Relaxed structures from a DFT study of AlCl3 adsorbed on bare Cu2O(111)

They can include metastable forms and reference structures, such as a clean host or a free molecule. Learned potentials proposed many of the starting structures, and made any amorphous part.

A slab (1 Al, 3 Cl, 64 Cu and 32 O atoms), relaxed in r2SCAN+rVV10 with the first 48 atoms held:
100
Lattice="11.9648 0 0 -5.9824 10.3618 0 0 0 30" pbc="T T F"
O 3.5 1.739 5
O 9.482 1.739 5
O 0.509 6.92 5
O 6.491 6.92 5
Cu -1.04 2.603 5.627
Cu 4.942 2.603 5.627
Cu -4.031 7.784 5.627
Cu 1.951 7.784 5.627
Cu 3.378 0.077 5.687
Cu 9.361 0.077 5.687
Cu 2.124 2.662 5.716
Cu 8.107 2.662 5.716
Cu 0.387 5.258 5.687
Cu 6.369 5.258 5.687
Cu -0.867 7.843 5.716
Cu 5.116 7.843 5.716
O 0.505 3.472 6.111
O 6.487 3.472 6.111
O -2.486 8.653 6.111
O 3.496 8.653 6.111
Cu -2.011 4.684 6.224
Cu 3.971 4.684 6.224
Cu -5.002 9.865 6.224
Cu 0.98 9.865 6.224
O -0.15 0.395 7.472
O 5.833 0.395 7.472
O -3.141 5.576 7.472
O 2.841 5.576 7.472
Cu 0.05 3.676 7.914
Cu 6.032 3.676 7.914
Cu -2.941 8.857 7.914
Cu 3.041 8.857 7.914
Cu 1.334 1.229 8.211
Cu 4.325 1.218 8.158
Cu 7.316 1.229 8.211
Cu 10.307 1.218 8.158
Cu -1.658 6.41 8.211
Cu 1.334 6.399 8.158
Cu 4.325 6.41 8.211
Cu 7.316 6.399 8.158
Cu 2.772 3.872 8.253
Cu 8.754 3.872 8.253
Cu -0.219 9.053 8.253
Cu 5.763 9.053 8.253
O 2.842 2.11 8.836
O 8.824 2.11 8.836
O -0.149 7.291 8.836
O 5.833 7.291 8.836
O 5.683 3.999 9.717
O -3.275 9.005 9.747
O 2.69 8.992 9.74
O -0.153 3.712 9.761
Cu 7.29 4.716 10.318
Cu -1.759 9.936 10.302
Cu -0.233 1.986 10.44
Cu 5.701 2.281 10.418
Cu -1.637 4.591 10.417
Cu -3.173 7.262 10.37
Cu 1.237 9.96 10.375
Cu 1.288 4.643 10.494
Cu 4.193 4.804 10.486
Cu 2.676 7.31 10.541
Cu -4.775 9.828 10.471
Cu 4.167 9.84 10.49
Cu 2.949 1.974 10.65
Cu 8.594 2.123 10.651
Cu -0.256 7.165 10.657
Cu 5.627 7.405 10.659
O 5.71 0.516 10.944
O -3.114 5.512 10.984
O 11.666 0.294 11.199
O 2.694 5.594 11.266
Cu 1.304 2.757 12.377
O 2.976 1.856 12.48
O 8.384 2.215 12.475
Cu 7.85 5.856 12.545
O -0.393 6.997 12.487
O 5.428 7.603 12.488
Cu -0.559 9.93 12.559
Cu 10.074 2.847 12.739
Cu -0.276 5.19 12.7
Cu 4.333 3.063 12.792
Cu 2.913 0.054 12.876
Cu 8.278 0.411 12.863
Cu 6.994 3.369 12.859
Cu 1.004 8.101 12.943
Cu 7.11 8.197 12.948
Cu 3.82 8.396 12.872
Cu 0.139 0.46 13.005
Cu 2.472 5.006 13.03
Cu 5.499 5.837 12.975
Cu -1.908 7.919 12.973
O -0.247 3.445 13.342
O 5.54 4.159 13.576
O -3.314 8.797 13.65
O 2.33 9.12 13.571
Al 0.234 3.208 15.011
Cl 0.506 1.007 15.112
Cl 2.153 4.329 15.121
Cl -1.091 3.873 16.475

A slab (1 Al, 3 Cl, 64 Cu and 32 O atoms), relaxed in r2SCAN+rVV10 with the first 48 atoms held:
100
Lattice="11.9648 0 0 -5.9824 10.3618 0 0 0 30" pbc="T T F"
O 3.5 1.739 5
O 9.482 1.739 5
O 0.509 6.92 5
O 6.491 6.92 5
Cu -1.04 2.603 5.627
Cu 4.942 2.603 5.627
Cu -4.031 7.784 5.627
Cu 1.951 7.784 5.627
Cu 3.378 0.077 5.687
Cu 9.361 0.077 5.687
Cu 2.124 2.662 5.716
Cu 8.107 2.662 5.716
Cu 0.387 5.258 5.687
Cu 6.369 5.258 5.687
Cu -0.867 7.843 5.716
Cu 5.116 7.843 5.716
O 0.505 3.472 6.111
O 6.487 3.472 6.111
O -2.486 8.653 6.111
O 3.496 8.653 6.111
Cu -2.011 4.684 6.224
Cu 3.971 4.684 6.224
Cu -5.002 9.865 6.224
Cu 0.98 9.865 6.224
O -0.15 0.395 7.472
O 5.833 0.395 7.472
O -3.141 5.576 7.472
O 2.841 5.576 7.472
Cu 0.05 3.676 7.914
Cu 6.032 3.676 7.914
Cu -2.941 8.857 7.914
Cu 3.041 8.857 7.914
Cu 1.334 1.229 8.211
Cu 4.325 1.218 8.158
Cu 7.316 1.229 8.211
Cu 10.307 1.218 8.158
Cu -1.658 6.41 8.211
Cu 1.334 6.399 8.158
Cu 4.325 6.41 8.211
Cu 7.316 6.399 8.158
Cu 2.772 3.872 8.253
Cu 8.754 3.872 8.253
Cu -0.219 9.053 8.253
Cu 5.763 9.053 8.253
O 2.842 2.11 8.836
O 8.824 2.11 8.836
O -0.149 7.291 8.836
O 5.833 7.291 8.836
O -3.235 8.972 9.745
O 2.735 9.168 9.727
O -0.25 3.777 9.758
O 5.775 3.768 9.768
Cu 1.268 4.694 10.33
Cu -3.222 7.198 10.347
Cu 4.282 4.706 10.359
Cu 2.749 7.429 10.391
Cu -1.697 9.841 10.395
Cu -4.749 9.856 10.406
Cu -0.229 2.082 10.525
Cu -1.726 4.638 10.51
Cu 7.266 4.644 10.463
Cu 4.243 9.945 10.507
Cu 1.243 9.964 10.506
Cu 5.75 2.077 10.554
Cu 0.007 7.088 10.638
Cu 5.475 7.186 10.616
Cu 2.876 2.088 10.661
Cu 8.775 2.201 10.661
O 2.771 5.649 10.899
O -0.203 0.36 11.237
O 8.742 5.53 11.184
O 5.699 0.355 11.268
Cu 2.807 0.093 12.413
Cu -1.625 7.784 12.405
Cu 7.045 7.912 12.392
O 2.916 1.922 12.496
O 8.727 2.371 12.488
O 0.023 6.957 12.474
O 5.35 7.181 12.451
Cu 2.738 4.801 12.593
Cu 8.65 0.572 12.846
Cu 1.311 8.214 12.844
Cu 3.969 8.327 12.829
Cu -1.576 3.021 12.906
Cu 0.124 5.184 12.945
O -3.246 8.621 12.888
Cu 1.39 2.79 13.014
Cu 4.332 2.959 13.024
Cu 7.181 3.221 12.984
Cu 5.485 5.431 12.986
Cu 8.276 5.653 13.03
Cu -0.601 10.11 13.032
Cu -5.771 10.345 13.029
O 2.599 9.276 13.511
O -0.06 3.563 13.709
O 5.695 3.836 13.788
Al -3.278 8.649 14.625
Cl -5.062 9.845 15.126
Cl -3.457 6.541 15.166
Cl -1.396 9.649 15.154

A slab (1 Al, 3 Cl, 64 Cu and 32 O atoms), relaxed in r2SCAN+rVV10 with the first 48 atoms held:
100
Lattice="11.9648 0 0 -5.9824 10.3618 0 0 0 30" pbc="T T F"
O 3.5 1.739 5
O 9.482 1.739 5
O 0.509 6.92 5
O 6.491 6.92 5
Cu -1.04 2.603 5.627
Cu 4.942 2.603 5.627
Cu -4.031 7.784 5.627
Cu 1.951 7.784 5.627
Cu 3.378 0.077 5.687
Cu 9.361 0.077 5.687
Cu 2.124 2.662 5.716
Cu 8.107 2.662 5.716
Cu 0.387 5.258 5.687
Cu 6.369 5.258 5.687
Cu -0.867 7.843 5.716
Cu 5.116 7.843 5.716
O 0.505 3.472 6.111
O 6.487 3.472 6.111
O -2.486 8.653 6.111
O 3.496 8.653 6.111
Cu -2.011 4.684 6.224
Cu 3.971 4.684 6.224
Cu -5.002 9.865 6.224
Cu 0.98 9.865 6.224
O -0.15 0.395 7.472
O 5.833 0.395 7.472
O -3.141 5.576 7.472
O 2.841 5.576 7.472
Cu 0.05 3.676 7.914
Cu 6.032 3.676 7.914
Cu -2.941 8.857 7.914
Cu 3.041 8.857 7.914
Cu 1.334 1.229 8.211
Cu 4.325 1.218 8.158
Cu 7.316 1.229 8.211
Cu 10.307 1.218 8.158
Cu -1.658 6.41 8.211
Cu 1.334 6.399 8.158
Cu 4.325 6.41 8.211
Cu 7.316 6.399 8.158
Cu 2.772 3.872 8.253
Cu 8.754 3.872 8.253
Cu -0.219 9.053 8.253
Cu 5.763 9.053 8.253
O 2.842 2.11 8.836
O 8.824 2.11 8.836
O -0.149 7.291 8.836
O 5.833 7.291 8.836
O 5.692 3.8 9.748
O -3.276 8.987 9.742
O 2.683 9.171 9.718
O -0.132 3.712 9.762
Cu 7.257 4.645 10.303
Cu 1.299 4.753 10.332
Cu -1.622 4.587 10.429
Cu 4.243 4.772 10.375
Cu -3.177 7.24 10.364
Cu 2.702 7.452 10.401
Cu 1.155 9.953 10.428
Cu -0.171 2.011 10.511
Cu 5.669 2.092 10.481
Cu -4.75 9.81 10.529
Cu -1.794 9.82 10.501
Cu 4.209 9.932 10.475
Cu 8.749 2.325 10.643
Cu 2.815 1.899 10.66
Cu -0.281 7.117 10.652
Cu 5.657 7.281 10.657
O -3.153 5.475 10.934
O 2.767 5.716 10.989
O 5.647 0.374 11.211
O 11.715 0.306 11.261
Cu 8.57 0.543 12.379
O 2.864 1.688 12.495
O 8.632 2.441 12.471
O -0.335 6.941 12.481
O 5.399 7.297 12.484
Cu 2.575 4.672 12.552
Cu 7.853 5.7 12.552
Cu 1.06 8.09 12.729
Cu 3.895 8.31 12.678
Cu -1.609 3.006 12.8
Cu 7.038 3.28 12.876
Cu -0.021 5.164 12.871
Cu -1.954 7.749 12.859
Cu 7.05 7.965 12.941
Cu -3.244 10.26 12.873
Cu 11.101 0.41 13.026
Cu 6.002 0.683 13.017
Cu 1.375 2.641 12.977
Cu 4.221 2.846 12.956
Cu 5.442 5.526 12.978
O 2.403 9.214 13.327
O -0.058 3.509 13.584
O -3.37 8.606 13.564
O 5.516 3.871 13.661
Al 2.442 9.731 15.001
Cl 10.36 0.462 15.119
Cl 6.662 0.714 15.123
Cl 2.35 8.23 16.443

A slab (64 Cu and 32 O atoms), relaxed in r2SCAN+rVV10 with the first 48 atoms held:
96
Lattice="11.9648 0 0 -5.9824 10.3618 0 0 0 26" pbc="T T F"
O 3.5 1.739 5
O 9.482 1.739 5
O 0.509 6.92 5
O 6.491 6.92 5
Cu -1.04 2.603 5.627
Cu 4.942 2.603 5.627
Cu -4.031 7.784 5.627
Cu 1.951 7.784 5.627
Cu 3.378 0.077 5.687
Cu 9.361 0.077 5.687
Cu 2.124 2.662 5.716
Cu 8.107 2.662 5.716
Cu 0.387 5.258 5.687
Cu 6.369 5.258 5.687
Cu -0.867 7.843 5.716
Cu 5.116 7.843 5.716
O 0.505 3.472 6.111
O 6.487 3.472 6.111
O -2.486 8.653 6.111
O 3.496 8.653 6.111
Cu -2.011 4.684 6.224
Cu 3.971 4.684 6.224
Cu -5.002 9.865 6.224
Cu 0.98 9.865 6.224
O -0.15 0.395 7.472
O 5.833 0.395 7.472
O -3.141 5.576 7.472
O 2.841 5.576 7.472
Cu 0.05 3.676 7.914
Cu 6.032 3.676 7.914
Cu -2.941 8.857 7.914
Cu 3.041 8.857 7.914
Cu 1.334 1.229 8.211
Cu 4.325 1.218 8.158
Cu 7.316 1.229 8.211
Cu 10.307 1.218 8.158
Cu -1.658 6.41 8.211
Cu 1.334 6.399 8.158
Cu 4.325 6.41 8.211
Cu 7.316 6.399 8.158
Cu 2.772 3.872 8.253
Cu 8.754 3.872 8.253
Cu -0.219 9.053 8.253
Cu 5.763 9.053 8.253
O 2.842 2.11 8.836
O 8.824 2.11 8.836
O -0.149 7.291 8.836
O 5.833 7.291 8.836
O -0.286 3.89 9.728
O 5.664 3.886 9.712
O -3.301 9.042 9.728
O 2.644 9.082 9.712
Cu 5.735 2.102 10.241
Cu -0.259 2.142 10.334
Cu 7.24 4.714 10.254
Cu 1.27 4.766 10.266
Cu 4.223 9.883 10.284
Cu -1.79 4.723 10.429
Cu 4.187 4.768 10.399
Cu -3.247 7.311 10.41
Cu 2.654 7.377 10.434
Cu -4.782 9.931 10.424
Cu -1.793 9.885 10.413
Cu 1.165 9.949 10.434
Cu 2.523 2.194 10.665
Cu 8.439 2.271 10.655
Cu -0.36 7.294 10.662
Cu 5.583 7.467 10.663
O 5.647 0.435 11.109
O 11.653 0.434 11.05
O 8.68 5.579 11.093
O 2.716 5.652 11.094
Cu 10.319 1.07 12.251
Cu 4.617 1.481 12.317
Cu 7.313 6.001 12.344
O 7.797 2.602 12.408
O 2.02 2.363 12.469
O -0.575 7.321 12.501
O 5.206 7.788 12.469
Cu 1.596 5.457 12.62
Cu 2.331 0.571 12.79
Cu -2.124 8.287 12.756
Cu 0.934 8.337 12.799
Cu 6.898 8.44 12.797
Cu 3.685 8.782 12.805
Cu 8.011 0.82 12.859
Cu 9.445 3.241 12.937
Cu 6.247 3.522 12.867
Cu 0.464 3.22 12.964
Cu 3.431 3.425 12.99
Cu -0.76 5.577 13.012
Cu 5.025 6.031 12.968
O -3.54 9.224 13.344
O 2.163 9.493 13.446
O 4.827 4.368 13.62
O -1.035 3.93 13.677
